Relaxed surfaces of AlAsO4 (Cmmm)

Miller indices refer to the conventional cell with roughly a = 6.1 Å, b = 6.2 Å, c = 2.9 Å. A slab's termination, or an adsorbate's site, needn't be the most stable one. Unless it was free, the lattice is the bulk crystal's, which may come from another functional.

A (010) slab (5 Al, 5 As and 20 O atoms), relaxed in r2SCAN:
30
Lattice="2.8272 0 0 0 5.9934 0 0 0 29.0064" pbc="T T F"
O 0 0 6.904
As 1.414 0 8.027
O 1.414 1.839 8.065
O 1.414 4.154 8.065
Al 0 2.997 8.31
O 0 0 9.33
O 0 2.997 10.156
Al 0 0 11.264
O 1.414 1.209 11.329
O 1.414 4.785 11.329
As 1.414 2.997 11.369
O 0 2.997 12.552
O 0 0 13.292
As 1.414 0 14.503
O 1.414 1.801 14.503
Al 0 2.997 14.503
O 1.414 4.193 14.503
O 0 0 15.714
O 0 2.997 16.454
As 1.414 2.997 17.637
Al 0 0 17.742
O 1.414 1.209 17.678
O 1.414 4.785 17.678
O 0 2.997 18.85
O 0 0 19.677
Al 0 2.997 20.697
O 1.414 1.839 20.942
O 1.414 4.154 20.942
As 1.414 0 20.979
O 0 0 22.102
